Relaxed structures: amorphous Co65B30Fe5

A learned potential made each cell by melting and quenching, and DFT then relaxed it at 0 K.

A cell of the glass, with its volume free (B30Co64Fe5), relaxed in r2SCAN:
99
Lattice="9.669 0 0 0 9.669 0 0 0 9.669" pbc="T T T"
B 3.94 3.609 0.363
Co 6.918 7.759 0.355
B 1.578 8.067 0.461
Fe 3.296 9.592 0.508
B 6.017 9.62 0.733
Co 9.046 3.922 0.886
B 7.082 4.229 0.861
Fe 9.171 7.96 0.879
Co 1.199 5.982 1.15
B 9.081 0.416 1.292
Co 7.458 2.024 1.341
Co 0.494 2.018 1.496
B 3.861 2.098 1.485
Co 4.893 8.075 1.633
Co 5.347 3.491 1.747
Co 2.365 3.709 1.744
Co 6.264 5.844 1.692
B 2.311 1.42 1.814
Co 3.667 5.709 1.841
B 2.77 7.835 1.949
Co 1.246 9.288 2.016
Co 8.698 5.933 2.113
Co 7.486 9.38 2.152
Co 5.425 1.073 2.365
B 7.135 7.488 2.423
B 8.882 2.533 2.91
Co 7.471 3.978 2.911
Co 3.468 0.137 3
Co 0.451 4.159 3.026
B 5.523 6.9 3.22
Co 1.541 6.312 3.507
Fe 9.269 7.719 3.527
Co 9.351 0.612 3.55
Co 3.699 2.69 3.554
B 2.868 4.659 3.574
Co 7.243 1.608 3.726
Co 1.545 1.855 3.672
B 5.699 2.888 3.675
Fe 4.971 4.962 3.682
Co 3.725 7.437 3.766
Co 5.969 8.691 3.939
Co 7.238 6.197 4.023
B 7.875 9.139 4.194
Co 1.725 8.78 4.304
B 4.237 9.188 4.778
Co 8.891 2.898 4.957
Co 1.687 3.793 5.011
Co 9.281 5.434 4.959
Co 5.369 1.346 5.057
Fe 6.777 3.987 5.113
B 9.5 9.009 5.291
Co 2.985 0.935 5.411
Co 2.951 5.826 5.416
Co 5.401 6.485 5.534
Co 4.268 3.763 5.612
Co 7.748 0.557 5.825
Co 0.637 1.202 5.804
Co 7.959 7.745 5.789
B 7.431 5.788 6.126
Co 0.855 7.214 6.063
Co 3.349 8.067 6.183
Co 5.625 8.823 6.321
B 1.573 9.173 6.277
B 4.355 2.003 6.549
B 7.24 2.616 6.58
B 0.384 3.103 6.628
Co 2.329 2.672 6.995
Co 8.445 4.24 7.09
B 3.042 4.636 7.059
Co 1.051 4.963 7.078
Co 6.085 4.519 7.199
B 8.814 6.319 7.176
B 2.354 6.5 7.429
Co 9.427 9.055 7.409
Co 6.128 1.216 7.489
B 7.271 8.943 7.509
B 1.607 0.807 7.579
Co 8.722 1.739 7.576
Co 4.295 6.176 7.645
Co 6.573 6.875 7.74
Co 3.695 0.742 7.839
Co 4.327 3.291 8.055
Co 2.191 8.552 8.123
B 8.296 7.707 8.497
Co 0.582 6.874 8.587
Co 0.628 3.077 8.711
Co 5.09 8.729 8.748
Co 7.108 3.075 8.845
Co 2.535 4.797 9.075
B 0.368 4.974 9.139
Co 7.775 0.217 9.294
Co 8.043 5.697 9.279
Co 0.755 0.41 9.381
Co 5.415 4.878 9.415
Co 2.585 2.138 9.48
B 8.886 1.941 9.577
B 5.233 6.81 9.57
Co 3.208 7.037 9.618
Co 5.199 1.629 9.653

A cell of the glass, with its volume free (B30Co66Fe5), relaxed in r2SCAN:
101
Lattice="9.7614 0 0 0 9.7614 0 0 0 9.7614" pbc="T T T"
B 7.957 1.346 0.083
Co 4.562 3.972 0.225
Co 0.074 0.349 0.349
Co 2.436 0.498 0.308
B 8.059 9.281 0.28
Co 5.356 6.426 0.554
B 4.385 9.495 0.61
Co 4.672 1.653 0.872
Co 2.367 4.332 0.909
B 2.822 2.335 1.115
Co 7.193 7.767 1.085
B 8.944 6.382 1.175
B 1.341 8.681 1.346
Fe 6.596 2.883 1.519
Co 0.05 4.42 1.509
Co 1.411 6.493 1.456
B 3.529 5.987 1.56
Co 3.35 8.1 1.636
Co 9.055 2.274 1.709
Co 7.364 5.219 1.657
Co 7.799 0.391 2.09
Co 9.291 8.152 2.273
Co 5.499 9.462 2.28
Co 5.007 4.894 2.431
Co 1.461 2.59 2.521
Fe 3.253 0.64 2.583
Fe 0.893 0.32 2.78
B 7.693 6.842 2.82
Co 5.548 7.165 2.803
B 5.642 1.536 2.892
Fe 3.868 2.93 2.859
B 1.401 7.684 3.006
Co 9.447 5.875 3.226
B 7.193 8.526 3.177
B 7.42 2.036 3.254
Co 2.054 4.693 3.357
Co 8.094 3.834 3.481
Co 3.314 6.584 3.524
B 4.306 8.545 3.558
B 0.239 3.863 3.692
B 8.781 9.506 3.783
Co 9.401 1.788 4.028
Co 5.871 3.154 4.113
B 4.215 4.682 4.24
Co 6.71 5.642 4.155
Co 2.488 8.782 4.215
B 0.425 8.562 4.29
Co 4.57 0.656 4.544
Co 7.068 0.539 4.573
Co 8.403 7.597 4.646
B 4.839 6.367 4.832
Co 1.114 6.735 4.944
Co 2.015 1.226 4.966
Co 5.984 8.106 4.957
Co 3.562 2.984 5.27
B 7.138 4.138 5.423
Co 1.172 3.52 5.463
Co 8.978 5.133 5.487
B 3.111 7.379 5.469
Co 2.935 5.315 5.694
Co 9.262 0.007 5.773
Co 8.305 2.558 5.866
B 1.297 8.542 5.932
Co 5.293 4.686 5.99
B 0.448 1.776 6.215
Co 5.891 2.152 6.334
B 7.562 8.6 6.28
B 3.937 1.345 6.392
Fe 7.042 6.357 6.436
Co 3.259 9.188 6.506
B 7.473 0.851 6.597
B 0.945 5.426 6.601
Co 4.615 7.024 6.779
Co 5.797 9.479 6.915
Co 9.322 7.287 7.004
Co 2.099 6.973 7.263
Co 2.109 1.779 7.496
Co 9.633 3.847 7.534
Co 7.279 4.06 7.453
B 3.826 5.257 7.471
Co 4.295 3.234 7.66
Co 0.867 9.399 7.734
Co 2.156 4.283 7.886
Co 9.182 1.646 7.978
Co 8.151 9.392 8.054
Co 5.59 5.416 8.304
B 2.735 9.432 8.321
Co 4.281 0.925 8.358
Co 6.652 7.66 8.381
Co 4.359 8.236 8.782
Co 6.307 2.344 8.853
Co 0.606 5.584 9.086
Co 7.956 5.821 9.103
B 3.116 2.562 9.175
Co 3.24 6.111 9.289
Co 1.844 7.95 9.343
Co 6.207 0.04 9.55
Co 9.322 7.768 9.473
Co 8.418 3.461 9.566
Co 0.992 2.689 9.658
B 6.557 4.354 9.716

A cell of the glass, with its volume free (B30Co64Fe5), relaxed in r2SCAN:
99
Lattice="9.686 0 0 0 9.686 0 0 0 9.686" pbc="T T T"
Co 1.093 8.359 0.046
Co 0.383 5.084 0.106
B 4.382 5.465 0.226
Co 7.727 8.244 0.246
B 1.049 3.16 0.378
Co 7.862 5.951 0.38
Co 7.37 1.022 0.538
Co 5.751 6.996 0.46
Co 3.354 7.245 0.604
Co 3.055 9.676 0.556
B 6.631 3.033 0.694
Co 0.867 1.118 0.873
Co 8.699 3.177 0.949
Co 2.652 4.688 0.868
B 1.499 6.56 0.944
B 9.29 9.274 1.088
Co 4.871 3.709 1.343
Co 4.942 1.178 1.523
B 6.272 9.105 1.45
Co 9.312 7.26 1.81
B 8.936 4.976 1.918
B 3.311 2.738 2.019
Co 6.989 4.668 2.096
B 7.952 9.109 2.117
Co 1.339 2.956 2.298
Co 4.742 5.997 2.316
B 2.787 6.278 2.297
Fe 1.776 8.247 2.445
Co 4.468 8.517 2.369
Co 6.901 7.373 2.496
Co 6.929 2.341 2.632
Co 1.006 5.451 2.609
Co 2.605 0.938 2.791
Fe 9.137 1.118 2.788
Co 6.467 0.173 3.33
B 5.329 4.307 3.278
Co 3.17 4.491 3.432
B 4.454 0.488 3.567
Co 4.629 2.437 3.576
Co 8.964 3.511 3.572
B 6.495 5.752 3.71
Co 8.498 5.928 3.766
B 0.425 7.236 3.815
B 5.294 7.191 3.82
Co 8.6 8.631 4.041
B 3.072 9.061 4.001
B 1.252 3.825 4.066
B 2.644 2.665 4.167
Co 3.171 7.05 4.177
Co 0.853 1.832 4.67
Fe 6.769 3.538 4.682
Co 8.022 1.35 4.893
Co 5.062 5.506 4.925
Co 1.178 5.612 4.882
Co 4.859 8.776 4.854
Co 1.267 8.886 4.918
Co 3.239 1.031 5.219
Co 6.801 7.382 5.154
B 9.076 4.798 5.325
B 6.825 9.438 5.299
B 2.248 4.019 5.501
Co 4.137 3.475 5.621
Co 5.585 1.399 5.718
Co 9.24 6.938 5.875
Co 7.283 5.359 6.148
B 4.931 7.059 6.203
Co 8.595 3.15 6.301
Co 3.139 5.691 6.365
B 1.577 6.917 6.356
B 1.951 0.443 6.499
Co 3.217 8.241 6.514
Co 9.684 1.034 6.637
Co 8.255 8.865 6.593
B 5.223 5.313 6.924
Co 2.235 2.595 7.045
Co 5.742 8.869 6.988
Co 6.193 3.432 7.071
Fe 0.789 4.75 7.102
B 4.333 2.417 7.241
Co 0.936 8.507 7.323
Co 7.335 1.292 7.466
Co 3.819 0.579 7.706
Co 6.917 6.948 7.897
Co 3.845 4.27 8.226
Co 8.264 4.64 8.156
Co 4.48 6.793 8.167
Co 9.282 6.876 8.34
B 7.198 9.133 8.312
Co 9.68 2.631 8.435
Co 2.021 6.426 8.425
Co 1.636 0.739 8.464
B 2.974 8.404 8.571
Co 9.087 0.151 8.748
B 1.854 3.916 8.707
B 7.466 2.823 8.815
Co 5.368 2.148 8.977
Co 6.088 4.715 9.091
Fe 5.243 9.214 9.32
Co 3.057 2.351 9.677

A cell of the glass, with its volume free (B30Co66Fe5), relaxed in r2SCAN:
101
Lattice="9.7523 0 0 0 9.7523 0 0 0 9.7523" pbc="T T T"
Co 6.978 2.054 0.037
Co 1.277 1.808 0.116
B 3.89 5.644 0.318
B 4.769 9.191 0.349
Co 1.806 5.627 0.561
B 1.789 8.362 0.606
Co 3.034 0.381 0.706
Fe 7.465 5.687 0.69
Co 5.325 4.131 0.784
Co 3.632 7.626 0.837
Co 6.269 7.941 0.798
B 6.234 0.253 0.882
Co 0.024 7.494 1.117
Co 3.023 3.378 1.23
B 5.35 6.145 1.175
Co 4.831 1.801 1.265
Co 9.113 1.812 1.377
B 0.918 3.488 1.374
Co 8.268 9.252 1.5
Co 7.603 3.661 1.749
Fe 9.548 5.288 1.892
Co 0.955 0.008 1.969
Co 3.724 5.718 2.44
B 2.782 8.952 2.427
Co 4.796 9.241 2.429
Fe 7.034 1.355 2.453
B 1.229 2.097 2.48
B 5.749 7.2 2.537
B 5.716 3.211 2.551
Co 7.864 6.906 2.572
Co 1.756 7.215 2.72
Co 3.047 1.285 2.884
Co 1.738 4.545 3.05
Co 5.994 5.177 3.088
Co 9.489 3.382 3.325
Co 6.892 8.881 3.437
B 8.041 4.957 3.494
Co 9.458 8.332 3.505
Co 9.138 0.936 3.735
Co 3.778 3.603 3.712
Co 5.228 1.712 3.818
Co 7.218 3.109 4.043
B 3.167 8.036 3.984
Co 9.7 6.051 4.211
Co 4.939 7.25 4.323
Co 1.722 9.482 4.35
B 4.532 5.335 4.483
Co 1.557 2.276 4.557
Co 2.673 5.99 4.804
Co 7.311 6.553 4.781
B 3.492 1.827 4.853
Co 4.42 9.582 4.88
B 1.247 7.57 4.978
Co 7.084 0.901 5.061
B 6.377 8.388 5.285
Co 5.552 3.937 5.459
Fe 1.044 4.391 5.524
Co 8.358 8.649 5.512
Co 9.043 2.505 5.559
Co 7.994 4.616 5.736
B 0.58 0.941 5.789
Co 3.053 8.051 6.138
B 6.962 2.648 6.151
Co 3.233 3.464 6.22
Co 4.988 1.724 6.34
B 5.044 7.977 6.325
Co 2.597 0.889 6.425
Co 4.607 5.962 6.489
Co 9.298 6.647 6.568
B 1.564 6.703 6.596
Co 0.853 8.87 6.61
B 2.704 5.35 6.821
B 6.397 5.159 6.921
Co 6.279 9.497 6.912
B 9.405 4.11 7.036
B 4.235 9.568 7.047
Co 8.744 0.715 7.11
Co 6.878 7.187 7.105
Co 0.882 2.453 7.485
B 6.624 1.589 7.605
B 8.86 8.511 7.558
Co 8.044 2.937 7.8
Co 5.54 3.419 7.987
Co 1.062 5.077 7.968
Co 8.11 5.302 8.111
Co 3.02 6.739 8.313
Co 3.166 2.109 8.424
Co 4.923 8.095 8.389
Co 2.646 9.178 8.42
Co 3.446 4.411 8.587
Co 0.861 7.432 8.583
Co 5.05 0.829 8.741
Co 5.662 5.845 8.793
Fe 7.458 9.663 8.922
B 9.104 1.683 8.953
Co 8.195 7.484 9.107
B 1.725 3.649 9.313
B 7.058 4.009 9.299
Co 0.084 9.522 9.334
B 9.531 5.918 9.496
Co 9.383 3.837 9.617
